Relaxed structures from a DFT study of Y on W's site at the 1/2⟨111⟩ screw dislocation in W (Im-3m)

They can include metastable forms and reference structures, such as a clean host or a free molecule. Learned potentials proposed many of the starting structures, and made any amorphous part.

The defect in the dipole's cell (W692Y), relaxed in PBEsol with the first 510 atoms held:
693
Lattice="27.0911 -24.573 1.3645 27.0911 24.573 -1.3645 0 0 8.1959" pbc="T T T"
W 27.739 21.22 -1.048
W 14.846 12.286 -0.56
W 38.057 12.286 -0.622
W 18.725 10.058 -0.394
W 34.188 10.056 -0.444
W 18.725 14.513 -0.394
W 34.188 14.516 -0.444
W 18.73 5.598 -0.292
W 22.596 7.825 -0.271
W 30.321 7.82 -0.297
W 26.46 10.053 -0.285
W 22.595 12.285 -0.315
W 30.324 12.285 -0.341
W 26.46 14.517 -0.285
W 22.596 16.746 -0.27
W 30.321 16.75 -0.297
W 30.312 3.35 -0.165
W 26.457 5.587 -0.202
W 26.457 18.983 -0.201
W 30.312 21.222 -0.164
W 18.73 1.13 -0.056
W 9.648 3.382 -0.082
W 22.593 3.359 -0.137
W 44.512 5.593 -0.102
W 26.447 1.117 -0.048
W 26.448 23.455 -0.047
W 40.648 3.377 0.072
W 9.663 7.834 0.073
W 34.16 -3.37 0.227
W 14.889 -1.138 0.218
W 38.027 -1.144 0.23
W 40.638 7.83 0.151
W 47.11 -3.366 0.29
W 13.558 5.616 0.33
W 13.552 10.061 0.293
W 4.501 -1.111 0.377
W 43.255 -1.134 0.372
W 50.966 -1.122 0.412
W 36.764 5.599 0.416
W 36.767 10.057 0.356
W 36.767 14.515 0.355
W 14.84 -5.6 0.491
W 8.349 1.134 0.536
W 47.103 1.11 0.531
W 17.436 7.83 0.506
W 32.897 7.823 0.546
W 17.432 12.285 0.46
W 32.9 12.285 0.502
W 32.897 16.749 0.546
W 38.052 -10.062 0.614
W 38.046 -5.617 0.577
W 4.494 3.365 0.618
W 21.306 10.056 0.584
W 29.036 10.053 0.603
W 25.172 12.285 0.616
W 21.306 14.514 0.584
W 29.035 14.518 0.603
W 13.577 1.143 0.677
W 36.715 1.137 0.689
W 17.444 3.369 0.681
W 32.885 3.353 0.693
W 21.307 5.595 0.679
W 29.031 5.586 0.688
W 25.172 7.822 0.658
W 25.172 16.748 0.659
W 21.307 18.976 0.68
W 29.031 18.985 0.689
W 10.966 -7.831 0.756
W 41.941 -7.835 0.835
W 10.956 -3.378 0.835
W 25.167 3.355 0.781
W 43.236 3.365 0.773
W 25.166 21.217 0.783
W 21.302 1.125 0.865
W 29.02 1.113 0.852
W 8.365 5.604 0.854
W 43.219 7.826 0.924
W 7.092 -5.594 1.009
W 41.956 -3.383 0.989
W 17.446 -1.116 1.026
W 32.874 -1.131 0.963
W 45.821 -5.601 1.074
W 39.346 1.143 1.141
W 12.257 3.415 1.137
W 39.347 5.603 1.138
W 12.257 7.837 1.137
W 39.348 10.059 1.138
W 32.874 -18.973 1.198
W 49.684 -3.36 1.23
W 7.067 -1.116 1.246
W 36.739 -3.383 1.285
W 45.821 -1.131 1.311
W 16.141 10.059 1.327
W 35.477 12.286 1.317
W 16.141 14.512 1.328
W 36.754 -7.834 1.438
W 13.556 -3.378 1.437
W 3.211 1.126 1.408
W 49.675 1.114 1.422
W 16.149 5.603 1.419
W 35.477 7.826 1.351
W 35.476 16.746 1.351
W 13.547 -12.287 1.528
W 36.758 -12.287 1.467
W 13.547 -7.831 1.515
W 35.459 3.365 1.501
W 20.017 7.828 1.501
W 23.884 10.054 1.53
W 31.611 10.053 1.461
W 20.015 12.285 1.454
W 27.748 12.285 1.518
W 23.884 14.516 1.531
W 31.611 14.518 1.461
W 20.017 16.743 1.502
W 10.935 1.141 1.594
W 41.98 1.137 1.584
W 7.069 3.37 1.591
W 45.81 3.354 1.582
W 23.882 5.591 1.617
W 31.605 5.588 1.551
W 27.747 7.82 1.56
W 27.747 16.75 1.561
W 23.882 18.98 1.618
W 31.605 18.983 1.552
W 40.643 -10.062 1.658
W 40.648 -5.617 1.696
W 16.163 1.133 1.737
W 31.592 1.111 1.744
W 20.019 3.365 1.655
W 27.739 3.351 1.683
W 27.739 21.22 1.684
W 9.673 -5.6 1.781
W 23.876 1.121 1.778
W 27.728 -23.452 1.859
W 44.527 -7.831 1.871
W 35.441 -1.134 1.903
W 10.956 5.617 1.943
W 41.931 5.599 1.859
W 41.928 10.058 1.919
W 23.865 -21.221 1.955
W 44.535 -3.37 2.048
W 40.669 -1.142 2.046
W 5.793 -3.355 2.058
W 16.145 -3.365 2.138
W 9.624 -1.138 2.056
W 38.057 7.83 2.124
W 38.057 12.286 2.11
W 35.455 -5.603 2.22
W 1.929 -1.114 2.218
W 48.393 -1.127 2.232
W 38.048 3.378 2.202
W 14.85 7.834 2.201
W 14.846 12.286 2.172
W 35.463 -14.513 2.311
W 5.783 1.13 2.329
W 52.247 1.117 2.321
W 18.725 10.058 2.338
W 34.188 10.056 2.288
W 18.725 14.513 2.338
W 34.188 14.516 2.288
W 44.537 1.116 2.394
W 14.865 3.382 2.354
W 48.383 3.351 2.439
W 18.73 5.598 2.44
W 34.182 5.592 2.377
W 30.321 7.82 2.435
W 26.46 10.053 2.447
W 22.595 12.285 2.417
W 30.324 12.285 2.391
W 26.46 14.517 2.447
W 30.321 16.75 2.435
W 39.348 -12.287 2.501
W 12.256 -10.059 2.502
W 39.347 -7.838 2.502
W 12.257 -5.603 2.502
W 39.347 -3.416 2.502
W 12.258 -1.144 2.499
W 26.457 5.587 2.53
W 22.596 7.825 2.461
W 22.596 16.746 2.462
W 26.457 18.983 2.531
W 34.158 1.115 2.613
W 9.648 3.382 2.65
W 22.593 3.359 2.595
W 30.312 3.35 2.567
W 44.512 5.593 2.63
W 30.312 21.222 2.568
W 18.73 1.13 2.676
W 26.447 1.117 2.684
W 26.448 23.455 2.685
W 43.239 -5.604 2.786
W 40.648 3.377 2.804
W 9.663 7.834 2.805
W 26.437 -21.217 2.856
W 8.368 -3.366 2.867
W 40.638 7.83 2.883
W 34.16 -3.37 2.959
W 47.11 -3.366 3.022
W 14.889 -1.138 2.95
W 38.027 -1.144 2.962
W 13.552 10.061 3.025
W 34.168 -16.743 3.132
W 4.501 -1.111 3.109
W 43.255 -1.134 3.104
W 50.966 -1.122 3.144
W 13.558 5.616 3.062
W 36.764 5.599 3.148
W 36.767 10.057 3.088
W 36.767 14.515 3.087
W 14.84 -5.6 3.223
W 17.436 7.83 3.238
W 17.432 12.285 3.192
W 32.9 12.285 3.234
W 38.052 -14.512 3.345
W 38.052 -10.062 3.346
W 38.046 -5.617 3.309
W 8.349 1.134 3.268
W 47.103 1.11 3.263
W 32.897 7.823 3.278
W 21.306 10.056 3.316
W 29.036 10.053 3.335
W 25.172 12.285 3.348
W 21.306 14.514 3.316
W 29.035 14.518 3.335
W 32.897 16.749 3.278
W 13.577 1.143 3.409
W 36.715 1.138 3.421
W 4.494 3.365 3.35
W 17.444 3.369 3.413
W 32.885 3.353 3.425
W 21.307 5.595 3.411
W 29.031 5.586 3.42
W 25.172 7.822 3.39
W 25.172 16.748 3.391
W 21.307 18.976 3.412
W 29.031 18.985 3.421
W 10.966 -7.831 3.488
W 25.167 3.355 3.513
W 43.236 3.365 3.505
W 25.166 21.217 3.515
W 41.941 -7.835 3.567
W 10.956 -3.378 3.567
W 21.302 1.125 3.597
W 29.02 1.113 3.584
W 8.365 5.604 3.586
W 7.092 -5.594 3.741
W 41.956 -3.383 3.721
W 32.874 -1.131 3.695
W 43.219 7.826 3.656
W 29.011 -21.213 3.774
W 45.821 -5.601 3.806
W 17.446 -1.116 3.758
W 32.874 -18.973 3.93
W 39.346 1.143 3.873
W 12.257 3.415 3.869
W 39.347 5.603 3.87
W 12.257 7.837 3.869
W 39.348 10.059 3.87
W 36.739 -3.383 4.017
W 49.684 -3.36 3.962
W 7.067 -1.116 3.978
W 45.821 -1.131 4.042
W 35.477 12.286 4.049
W 3.211 1.126 4.14
W 35.477 7.826 4.083
W 16.141 10.059 4.059
W 16.141 14.512 4.06
W 35.476 16.746 4.083
W 36.758 -12.287 4.199
W 13.547 -7.831 4.247
W 36.754 -7.834 4.17
W 13.556 -3.378 4.169
W 49.675 1.114 4.154
W 35.459 3.365 4.233
W 16.149 5.603 4.151
W 20.017 7.828 4.233
W 31.611 10.053 4.193
W 20.015 12.285 4.186
W 31.611 14.518 4.193
W 20.017 16.743 4.234
W 13.547 -12.287 4.26
W 10.935 1.141 4.326
W 41.98 1.137 4.316
W 7.069 3.37 4.323
W 45.811 3.354 4.314
W 23.882 5.591 4.349
W 31.605 5.588 4.283
W 27.747 7.82 4.292
W 23.884 10.054 4.262
W 27.748 12.285 4.25
W 23.884 14.516 4.263
W 27.747 16.75 4.293
W 31.605 18.983 4.283
W 40.643 -10.062 4.39
W 40.648 -5.617 4.428
W 20.019 3.365 4.387
W 27.739 3.351 4.415
W 23.882 18.98 4.35
W 27.739 21.22 4.416
W 9.673 -5.6 4.513
W 16.163 1.133 4.469
W 23.876 1.121 4.51
W 31.592 1.111 4.475
W 27.728 -23.452 4.591
W 44.527 -7.831 4.603
W 35.441 -1.134 4.635
W 41.931 5.599 4.591
W 23.865 -21.221 4.687
W 10.956 5.617 4.675
W 41.928 10.058 4.651
W 5.793 -3.355 4.79
W 44.535 -3.37 4.78
W 9.624 -1.138 4.788
W 40.669 -1.142 4.778
W 38.057 12.286 4.842
W 16.145 -3.365 4.87
W 38.048 3.378 4.934
W 14.85 7.834 4.933
W 38.057 7.83 4.856
W 14.846 12.286 4.904
W 35.463 -14.513 5.043
W 35.455 -5.603 4.952
W 1.929 -1.114 4.95
W 48.393 -1.127 4.964
W 34.188 10.056 5.02
W 34.188 14.516 5.02
W 5.783 1.13 5.061
W 44.537 1.116 5.126
W 52.247 1.117 5.053
W 14.865 3.382 5.086
W 34.182 5.592 5.109
W 18.725 10.058 5.07
W 22.595 12.285 5.149
W 30.324 12.285 5.123
W 18.725 14.513 5.07
W 39.348 -12.287 5.233
W 12.256 -10.059 5.234
W 39.347 -7.838 5.234
W 12.257 -5.603 5.234
W 39.347 -3.416 5.234
W 12.258 -1.144 5.231
W 48.383 3.351 5.171
W 18.73 5.598 5.172
W 22.596 7.825 5.193
W 30.321 7.82 5.167
W 26.46 10.053 5.179
W 26.46 14.517 5.179
W 22.596 16.746 5.194
W 30.321 16.75 5.167
W 34.158 1.115 5.345
W 22.593 3.359 5.327
W 30.312 3.35 5.299
W 26.457 5.587 5.262
W 26.457 18.983 5.263
W 30.312 21.222 5.3
W 18.73 1.13 5.408
W 26.447 1.117 5.416
W 9.648 3.382 5.382
W 44.512 5.593 5.362
W 26.448 23.455 5.417
W 43.239 -5.604 5.518
W 40.648 3.377 5.536
W 9.663 7.834 5.537
W 26.437 -21.217 5.588
W 8.368 -3.366 5.599
W 40.638 7.83 5.615
W 34.16 -3.37 5.691
W 14.889 -1.138 5.682
W 38.027 -1.144 5.694
W 47.11 -3.366 5.754
W 4.501 -1.111 5.841
W 43.255 -1.134 5.836
W 13.558 5.616 5.794
W 13.552 10.061 5.757
W 36.767 10.057 5.819
W 36.767 14.515 5.819
W 34.168 -16.743 5.864
W 50.966 -1.122 5.876
W 36.764 5.599 5.88
W 17.432 12.285 5.924
W 14.84 -5.6 5.955
W 38.046 -5.617 6.041
W 8.349 1.134 6
W 47.103 1.11 5.995
W 17.436 7.83 5.97
W 32.897 7.823 6.01
W 21.306 10.056 6.048
W 32.9 12.285 5.966
W 21.306 14.514 6.048
W 32.897 16.749 6.01
W 38.052 -14.512 6.077
W 38.052 -10.062 6.078
W 13.577 1.143 6.141
W 4.494 3.365 6.082
W 17.444 3.369 6.145
W 21.307 5.595 6.143
W 25.172 7.822 6.122
W 29.036 10.053 6.067
W 25.172 12.285 6.08
W 29.035 14.518 6.067
W 25.172 16.748 6.123
W 21.307 18.976 6.144
W 10.966 -7.831 6.22
W 36.715 1.138 6.153
W 25.167 3.355 6.245
W 32.885 3.353 6.157
W 43.236 3.365 6.237
W 29.031 5.586 6.152
W 29.031 18.985 6.153
W 25.166 21.217 6.247
W 41.941 -7.835 6.299
W 10.956 -3.378 6.299
W 21.302 1.125 6.329
W 29.02 1.113 6.316
W 8.365 5.604 6.318
W 32.874 -1.131 6.427
W 43.219 7.826 6.388
W 29.011 -21.213 6.506
W 7.092 -5.594 6.473
W 45.821 -5.601 6.538
W 41.956 -3.383 6.453
W 17.446 -1.116 6.49
W 39.346 1.143 6.604
W 12.257 3.415 6.601
W 39.347 5.603 6.602
W 12.257 7.837 6.601
W 39.348 10.059 6.602
W 32.874 -18.973 6.662
W 36.739 -3.383 6.749
W 49.684 -3.36 6.693
W 7.067 -1.116 6.71
W 45.821 -1.131 6.774
W 35.477 7.826 6.815
W 16.141 10.059 6.791
W 35.477 12.286 6.781
W 16.141 14.512 6.792
W 35.476 16.746 6.815
W 36.758 -12.287 6.931
W 36.754 -7.834 6.902
W 13.556 -3.378 6.901
W 3.211 1.126 6.872
W 49.675 1.114 6.886
W 16.149 5.603 6.883
W 31.611 10.053 6.925
W 20.015 12.285 6.918
W 31.611 14.518 6.926
W 13.547 -12.287 6.992
W 13.547 -7.831 6.979
W 41.98 1.137 7.048
W 35.459 3.365 6.965
W 45.81 3.354 7.046
W 31.605 5.588 7.015
W 20.017 7.828 6.965
W 27.747 7.82 7.024
W 23.884 10.054 6.994
W 27.748 12.285 6.982
W 23.884 14.516 6.995
W 20.017 16.743 6.966
W 27.747 16.75 7.025
W 31.605 18.983 7.016
W 40.643 -10.062 7.122
W 10.935 1.141 7.058
W 7.069 3.37 7.055
W 20.019 3.365 7.119
W 27.739 3.351 7.147
W 23.882 5.591 7.081
W 23.882 18.98 7.082
W 9.673 -5.6 7.245
W 40.648 -5.617 7.16
W 16.163 1.133 7.201
W 23.876 1.121 7.242
W 31.592 1.111 7.208
W 27.728 -23.452 7.323
W 44.527 -7.831 7.335
W 41.931 5.599 7.323
W 23.865 -21.221 7.419
W 35.441 -1.134 7.367
W 10.956 5.617 7.407
W 41.928 10.058 7.383
W 5.793 -3.355 7.522
W 44.535 -3.37 7.512
W 9.624 -1.138 7.52
W 40.669 -1.142 7.51
W 16.145 -3.365 7.602
W 38.057 7.83 7.588
W 35.455 -5.603 7.684
W 1.929 -1.114 7.682
W 48.393 -1.127 7.696
W 38.048 3.378 7.666
W 14.85 7.834 7.665
W 35.463 -14.513 7.775
W 5.783 1.13 7.793
W 52.247 1.117 7.785
W 14.865 3.382 7.819
W 34.182 5.592 7.841
W 44.537 1.116 7.858
W 48.383 3.351 7.903
W 39.348 -12.287 7.966
W 12.256 -10.059 7.966
W 39.347 -7.838 7.966
W 12.257 -5.603 7.966
W 39.347 -3.416 7.966
W 12.258 -1.144 7.963
W 34.158 1.115 8.077
W 43.239 -5.604 8.25
W 26.437 -21.217 8.32
W 8.368 -3.366 8.331
W 34.168 -16.743 8.596
W 38.052 -14.512 8.809
W 29.011 -21.213 9.238
W 18.718 -3.352 0.214
W 47.089 5.586 0.722
W 29.013 -3.357 1.043
W 25.157 -1.115 0.954
W 25.147 -18.987 1.108
W 25.147 -5.573 1.106
W 21.291 -3.348 1.072
W 21.281 -16.755 1.205
W 29.01 -16.75 1.176
W 25.144 -14.533 1.191
W 21.267 -12.294 1.249
W 29.023 -12.293 1.223
Y 25.144 -10.055 1.191
W 21.269 -7.813 1.204
W 29.021 -7.818 1.177
W 32.876 -5.598 1.199
W 32.881 -14.516 1.301
W 17.412 -10.056 1.349
W 32.883 -10.059 1.302
W 17.419 -5.591 1.262
W 17.413 -14.518 1.351
W 20.011 -1.108 1.894
W 27.73 -1.119 1.86
W 27.723 -18.983 2.021
W 27.73 -5.578 2.027
W 31.587 -3.363 1.984
W 23.865 -3.347 1.953
W 23.857 -16.756 2.077
W 31.589 -16.747 2.137
W 27.728 -14.53 2.115
W 23.824 -12.34 2.142
W 27.781 -10.056 2.131
W 23.826 -7.767 2.095
W 31.592 -7.826 2.137
W 19.995 -5.585 2.086
W 19.989 -14.522 2.177
W 31.595 -12.288 2.184
W 19.977 -10.054 2.186
W 16.124 -12.287 2.322
W 35.467 -10.06 2.311
W 16.125 -7.826 2.288
W 22.583 -1.111 2.785
W 30.303 -1.125 2.774
W 22.572 -18.989 2.95
W 22.572 -5.583 2.946
W 18.717 -3.352 2.946
W 26.44 -3.349 2.858
W 30.298 -18.978 2.96
W 26.435 -16.756 2.981
W 22.567 -14.522 3.032
W 26.444 -12.307 3.038
W 26.445 -7.802 2.993
W 30.302 -5.591 2.961
W 18.705 -16.752 3.093
W 30.303 -14.52 3.056
W 18.697 -12.288 3.139
W 22.544 -10.055 3.051
W 30.302 -10.057 3.051
W 18.7 -7.822 3.095
W 34.172 -7.83 3.133
W 34.175 -12.287 3.178
W 14.835 -10.058 3.284
W 47.089 5.587 3.454
W 25.157 -1.116 3.687
W 25.147 -18.986 3.84
W 25.152 -5.572 3.843
W 29.015 -3.354 3.777
W 21.288 -3.344 3.802
W 21.279 -16.759 3.935
W 29.012 -16.752 3.91
W 25.148 -14.534 3.929
W 21.268 -7.817 3.942
W 29.022 -7.814 3.915
W 32.876 -5.598 3.932
W 32.881 -14.515 4.034
W 21.264 -12.292 3.987
W 29.022 -12.297 3.961
W 25.142 -10.057 3.985
W 32.888 -10.059 4.033
W 17.42 -5.591 3.995
W 17.414 -14.518 4.083
W 17.41 -10.056 4.083
W 20.011 -1.11 4.627
W 27.73 -1.118 4.592
W 31.588 -3.362 4.715
W 23.863 -3.346 4.683
W 27.723 -18.984 4.753
W 23.854 -16.757 4.807
W 27.726 -14.526 4.846
W 27.738 -10.055 4.842
W 23.848 -7.806 4.809
W 19.996 -5.583 4.816
W 27.728 -5.582 4.757
W 31.59 -16.747 4.869
W 19.989 -14.524 4.907
W 23.845 -12.303 4.854
W 31.596 -12.286 4.914
W 19.982 -10.054 4.916
W 31.594 -7.828 4.867
W 35.466 -10.06 5.043
W 16.124 -7.825 5.02
W 16.123 -12.288 5.054
W 22.584 -1.11 5.518
W 30.304 -1.124 5.506
W 26.441 -3.35 5.591
W 22.572 -18.99 5.682
W 30.298 -18.978 5.692
W 26.436 -16.755 5.715
W 26.442 -7.806 5.708
W 22.569 -5.577 5.676
W 30.301 -5.59 5.694
W 18.716 -3.351 5.678
W 18.704 -16.753 5.825
W 22.563 -14.529 5.763
W 30.302 -14.521 5.79
W 26.441 -12.302 5.755
W 22.549 -10.054 5.769
W 30.31 -10.056 5.782
W 18.7 -7.823 5.828
W 18.697 -12.287 5.872
W 34.176 -12.287 5.911
W 34.173 -7.829 5.866
W 14.835 -10.058 6.016
W 47.089 5.587 6.187
W 25.157 -1.116 6.418
W 29.015 -3.353 6.508
W 21.289 -3.345 6.534
W 25.147 -18.986 6.571
W 29.013 -16.754 6.642
W 25.14 -14.534 6.65
W 25.144 -10.052 6.594
W 29.025 -7.82 6.635
W 25.144 -5.571 6.564
W 21.28 -16.757 6.667
W 21.268 -12.298 6.707
W 29.026 -12.29 6.681
W 21.271 -7.81 6.662
W 17.419 -5.592 6.726
W 32.876 -5.598 6.663
W 17.414 -14.518 6.815
W 32.881 -14.515 6.765
W 17.407 -10.056 6.815
W 32.886 -10.059 6.764
W 27.73 -1.119 7.325
W 31.588 -3.363 7.448
W 23.863 -3.345 7.417
W 20.011 -1.11 7.359
W 27.722 -18.984 7.486
W 23.856 -16.758 7.541
W 23.846 -7.8 7.526
W 19.994 -5.583 7.55
W 27.724 -5.589 7.489
W 31.589 -16.746 7.602
W 19.988 -14.524 7.64
W 27.722 -14.52 7.576
W 23.843 -12.308 7.571
W 31.597 -12.287 7.648
W 19.988 -10.055 7.646
W 27.744 -10.054 7.558
W 31.594 -7.827 7.6
W 16.123 -12.287 7.787
W 35.466 -10.06 7.776
W 16.125 -7.826 7.753
W 30.304 -1.123 8.238
W 26.439 -3.351 8.322
W 22.583 -1.111 8.25
W 22.572 -18.989 8.414
W 30.299 -18.979 8.424
W 26.433 -16.754 8.445
W 26.462 -7.77 8.419
W 22.566 -5.573 8.406
W 30.301 -5.593 8.425
W 22.561 -14.533 8.493
W 30.302 -14.518 8.52
W 26.463 -12.339 8.467
W 22.505 -10.053 8.483
W 30.314 -10.056 8.512
W 18.705 -16.752 8.557
W 18.699 -12.288 8.603
W 34.175 -12.287 8.643
W 18.702 -7.822 8.558
W 34.172 -7.83 8.598
W 14.834 -10.058 8.749
